Relaxed structures from a DFT study of a kink in the B step (close-packed, with a triangular microfacet) on the (111) surface of Ir (Fm-3m); unreconstructed, from the vicinal (13 15 7) surface with kinks 9.5 Å apart and terraces 7.8 Å wide

They can include metastable forms, forms that only their symmetry keeps from distorting, and reference structures, such as a clean host or a free molecule. Many lattices were held, and may come from another functional.

A slab (66 Ir atoms), relaxed in PBEsol:
66
Lattice="9.7784 0 0 1.8805 7.9158 0 0 0 23.8" pbc="T T F"
Ir 3.149 3.536 6.143
Ir 10.37 4.139 6.314
Ir 7.741 4.753 6.48
Ir 5.055 5.308 6.627
Ir 2.438 5.947 6.786
Ir 9.57 6.558 6.967
Ir 6.936 7.157 7.136
Ir 4.314 7.756 7.301
Ir 9.574 0.466 7.487
Ir 6.953 1.103 7.671
Ir 4.326 1.754 7.768
Ir 1.673 2.336 7.929
Ir 8.818 2.98 8.112
Ir 6.214 3.606 8.285
Ir 3.593 4.251 8.562
Ir 10.719 4.885 8.765
Ir 8.091 5.517 8.933
Ir 5.464 6.148 9.114
Ir 2.828 6.779 9.291
Ir 9.97 7.408 9.473
Ir 5.447 0.118 9.635
Ir 2.824 0.749 9.795
Ir 9.968 1.367 9.975
Ir 7.339 1.988 10.16
Ir 4.714 2.611 10.355
Ir 2.074 3.228 10.538
Ir 9.218 3.856 10.724
Ir 6.591 4.486 10.897
Ir 3.959 5.118 11.075
Ir 11.108 5.746 11.254
Ir 8.474 6.36 11.438
Ir 5.841 6.983 11.623
Ir 3.206 7.609 11.8
Ir 8.452 0.307 12
Ir 5.818 0.933 12.177
Ir 3.184 1.556 12.362
Ir 0.551 2.17 12.546
Ir 7.7 2.798 12.725
Ir 5.067 3.43 12.903
Ir 2.441 4.059 13.076
Ir 9.585 4.688 13.262
Ir 6.945 5.304 13.445
Ir 4.319 5.928 13.64
Ir 1.691 6.549 13.825
Ir 8.834 7.167 14.005
Ir 6.211 7.798 14.165
Ir 1.689 0.508 14.327
Ir 8.83 1.137 14.509
Ir 6.194 1.768 14.686
Ir 3.568 2.399 14.867
Ir 0.94 3.031 15.035
Ir 8.066 3.665 15.238
Ir 5.445 4.31 15.515
Ir 2.841 4.936 15.688
Ir 9.986 5.58 15.871
Ir 7.333 6.162 16.032
Ir 4.705 6.813 16.129
Ir 2.085 7.45 16.313
Ir 7.345 0.16 16.499
Ir 4.723 0.758 16.664
Ir 2.089 1.358 16.833
Ir 9.221 1.969 17.014
Ir 6.604 2.608 17.173
Ir 3.918 3.163 17.32
Ir 1.289 3.777 17.486
Ir 8.51 4.379 17.657

A slab (50 Ir atoms), relaxed in PBEsol:
50
Lattice="9.7784 0 0 1.8805 7.9158 0 0 0 20.9" pbc="T T F"
Ir 9.541 0.62 6.156
Ir 6.985 1.224 6.317
Ir 4.351 1.842 6.481
Ir 1.668 2.395 6.63
Ir 8.829 3.045 6.789
Ir 6.193 3.65 6.962
Ir 3.552 4.255 7.134
Ir 10.715 4.85 7.301
Ir 8.079 5.48 7.512
Ir 5.447 6.107 7.694
Ir 2.823 6.757 7.773
Ir 9.947 7.341 7.94
Ir 5.433 0.073 8.118
Ir 2.834 0.698 8.284
Ir 9.983 1.345 8.563
Ir 7.336 1.979 8.76
Ir 4.708 2.613 8.919
Ir 2.072 3.234 9.113
Ir 9.218 3.867 9.298
Ir 6.578 4.496 9.486
Ir 3.934 5.111 9.66
Ir 11.091 5.746 9.825
Ir 8.458 6.371 10.006
Ir 5.828 6.991 10.18
Ir 3.2 7.611 10.355
Ir 8.459 0.305 10.545
Ir 5.831 0.925 10.72
Ir 3.201 1.545 10.894
Ir 0.568 2.17 11.075
Ir 7.725 2.805 11.24
Ir 5.081 3.42 11.414
Ir 2.441 4.048 11.602
Ir 9.587 4.682 11.787
Ir 6.951 5.303 11.981
Ir 4.323 5.937 12.14
Ir 1.676 6.571 12.337
Ir 8.825 7.217 12.616
Ir 6.226 7.843 12.782
Ir 1.712 0.575 12.96
Ir 8.836 1.159 13.127
Ir 6.212 1.808 13.206
Ir 3.58 2.436 13.388
Ir 0.944 3.066 13.599
Ir 8.107 3.661 13.766
Ir 5.466 4.266 13.938
Ir 2.83 4.87 14.111
Ir 9.991 5.521 14.27
Ir 7.307 6.074 14.419
Ir 4.674 6.691 14.583
Ir 2.118 7.296 14.744
